Relaxed structures: R-3c IrF3(10-11) on P42/mnm MgTa2O6(100)

2 cells of IrF3(10-11) on 1 of MgTa2O6(100), with [1-210] along [010]; the film is strained by −3.4% and −3.7% in the plane and +5.4% along its normal. The learned potential PET-MAD placed the film on the substrate, for up to three pairs of terminations. DFT then relaxed up to 6 Å on each side of the interface, with the rest of the substrate held and the rest of the film rigid, and the same atoms of each slab alone.

The interface (54 F, 18 Ir, 8 Mg, 48 O and 16 Ta atoms), relaxed in r2SCAN+rVV10:
144
Lattice="4.7057 0 0 0 9.1756 0 0 0 53.76" pbc="T T F"
O 2.829 2.908 7.273
O 2.824 6.266 7.269
O 3.132 0 7.406
Mg 2.354 4.588 8.248
Ta 2.459 1.528 8.378
Ta 2.459 7.645 8.376
O 1.206 9.173 8.993
O 1.237 2.949 9.232
O 1.24 6.227 9.237
O 3.691 1.589 9.787
O 3.742 4.588 9.819
O 3.692 7.586 9.784
Mg 0.037 -0.001 10.663
Ta 0.013 3.071 10.695
Ta 0.014 6.106 10.696
O 0.942 1.605 11.628
O 0.9 4.588 11.584
O 0.941 7.571 11.629
O 3.284 2.977 12.103
O 3.283 6.199 12.103
O 3.244 0 12.151
Ta 2.353 1.539 13.048
Mg 2.353 4.588 13.048
Ta 2.353 7.637 13.048
O 1.456 0 13.945
O 1.403 2.984 13.998
O 1.403 6.192 13.998
O 3.756 1.604 14.451
O 3.809 4.588 14.504
O 3.756 7.571 14.451
Mg 0 0 15.401
Ta 0 3.049 15.401
Ta 0 6.127 15.401
O 0.897 4.588 16.298
O 0.95 1.604 16.351
O 0.95 7.571 16.351
O 3.303 2.984 16.804
O 3.303 6.192 16.804
O 3.25 0 16.857
Ta 2.353 1.539 17.754
Mg 2.353 4.588 17.754
Ta 2.353 7.637 17.754
O 1.456 0 18.651
O 1.403 2.984 18.704
O 1.403 6.192 18.704
O 3.756 1.604 19.157
O 3.809 4.588 19.21
O 3.756 7.571 19.157
Mg 0 0 20.107
Ta 0 3.049 20.107
Ta 0 6.127 20.107
O 0.982 1.63 21.033
O 0.9 4.589 21
O 0.975 7.578 20.988
O 3.315 3.007 21.549
O 3.31 6.174 21.539
O 3.352 0.005 21.687
Ta 2.387 1.547 22.46
Ta 2.309 7.596 22.453
Mg 2.353 4.59 22.582
O 1.359 9.173 23.189
O 1.219 6.228 23.32
O 1.291 2.972 23.376
O 3.56 1.74 24.012
O 3.518 7.432 23.975
O 3.691 4.544 24.27
Mg 4.492 9.165 24.388
Ta 0.202 3.133 24.927
Ta 0.107 6.15 24.95
O 1.242 4.672 25.367
O 0.883 1.336 25.466
O 0.755 7.767 25.556
Ir 1.516 0.028 26.617
F 0.16 3.154 26.946
F 3.021 7.889 26.856
F 4.334 5.872 26.972
F 2.494 1.455 27.577
F 2.787 3.969 28.09
F 0.885 8.183 28.228
Ir 3.844 7.197 28.509
Ir 1.384 2.761 28.581
F 2.167 6.204 28.942
F 4.611 1.424 28.963
F 0.463 4.169 29.643
F 3.034 8.593 29.686
F 2.277 2.167 30.277
F 4.54 6.603 30.286
Ir 3.837 0.946 30.71
Ir 1.462 5.551 30.713
F 3.104 4.486 31.107
F 0.751 9.019 31.083
F 4.703 2.416 31.751
F 2.366 6.976 31.795
F 3.109 0.362 32.498
F 0.756 4.95 32.498
Ir 3.837 3.849 32.854
Ir 1.484 8.437 32.854
F 2.205 2.758 33.211
F 4.558 7.346 33.211
F 0.612 0.711 33.917
F 2.965 5.299 33.917
F 4.56 3.257 34.628
F 2.208 7.844 34.628
Ir 1.485 2.161 34.983
Ir 3.838 6.749 34.983
F 3.12 1.073 35.338
F 0.767 5.661 35.338
F 2.353 3.613 36.047
F 0.001 8.2 36.047
F 0.756 1.577 36.757
F 3.109 6.165 36.757
Ir 3.837 0.476 37.113
Ir 1.484 5.064 37.113
F 4.558 3.974 37.47
F 2.205 8.561 37.47
F 2.965 1.926 38.176
F 0.612 6.514 38.176
F 2.208 4.472 38.887
F 4.56 9.059 38.887
Ir 3.838 3.376 39.242
Ir 1.485 7.964 39.242
F 0.767 2.288 39.597
F 3.12 6.876 39.597
F 2.368 0.216 40.313
F 4.701 4.824 40.324
F 3.067 2.779 40.994
F 0.793 7.365 41.014
Ir 1.45 1.657 41.35
Ir 3.864 6.291 41.423
F 4.56 0.534 41.801
F 2.244 5.201 41.864
F 0.547 3.092 42.376
F 3.089 7.754 42.532
F 2.09 1.067 43.115
F 4.628 5.668 43.174
Ir 1.466 4.464 43.553
Ir 3.819 0.23 43.65
F 3.038 3.28 43.952
F 0.581 8.37 44.189
F 2.236 5.767 44.686
F 0.578 3.637 45.149
Ir 4.12 2.022 45.174
F 3.021 0.313 45.459
F 0.571 1.317 46.451

The strained slab of R-3c IrF3(10-11) alone (54 F and 18 Ir atoms), relaxed in r2SCAN+rVV10:
72
Lattice="4.7057 0 0 0 9.1756 0 0 0 34.56" pbc="T T F"
F 2.944 1.321 6.971
F 0.7 2.259 7.889
Ir 1.787 0.587 8.212
F 2.983 8.182 8.25
F 4.635 6.001 8.715
F 2.979 3.454 9.184
F 0.703 8.52 9.401
Ir 1.51 2.422 9.707
Ir 3.865 7.328 9.826
F 2.307 6.152 10.2
F 4.493 1.595 10.256
F 0.754 4.056 10.801
F 2.922 8.718 10.978
F 4.633 6.581 11.518
F 2.277 2.14 11.559
Ir 1.553 5.495 11.939
Ir 3.838 0.977 12.006
F 3.203 4.448 12.339
F 0.749 9.024 12.362
F 0.07 2.399 13.047
F 2.389 6.962 13.031
F 3.153 0.343 13.755
F 0.8 4.931 13.755
Ir 3.881 3.83 14.111
Ir 1.528 8.418 14.111
F 2.249 2.739 14.467
F 4.602 7.327 14.467
F 0.656 0.692 15.174
F 3.009 5.28 15.174
F 4.604 3.237 15.884
F 2.251 7.825 15.884
Ir 1.529 2.142 16.24
Ir 3.882 6.729 16.24
F 3.163 1.054 16.594
F 0.81 5.642 16.594
F 2.397 3.594 17.303
F 0.044 8.181 17.303
F 0.8 1.558 18.014
F 3.153 6.146 18.014
Ir 3.881 0.457 18.37
Ir 1.528 5.045 18.37
F 4.602 3.954 18.726
F 2.249 8.542 18.726
F 3.009 1.907 19.433
F 0.656 6.495 19.433
F 2.251 4.453 20.143
F 4.604 9.04 20.143
Ir 3.882 3.357 20.499
Ir 1.529 7.945 20.499
F 0.81 2.269 20.853
F 3.163 6.857 20.853
F 2.412 0.196 21.57
F 0.039 4.805 21.58
F 3.111 2.76 22.251
F 0.837 7.346 22.271
Ir 1.494 1.638 22.606
Ir 3.907 6.272 22.68
F 4.604 0.515 23.058
F 2.288 5.182 23.12
F 0.591 3.073 23.632
F 3.132 7.734 23.789
F 2.133 1.048 24.372
F 4.671 5.649 24.431
Ir 1.51 4.445 24.809
Ir 3.862 0.211 24.907
F 3.082 3.261 25.209
F 0.624 8.351 25.445
F 2.28 5.748 25.942
Ir 4.163 2.003 26.43
F 0.622 3.618 26.405
F 3.065 0.294 26.715
F 0.614 1.297 27.707
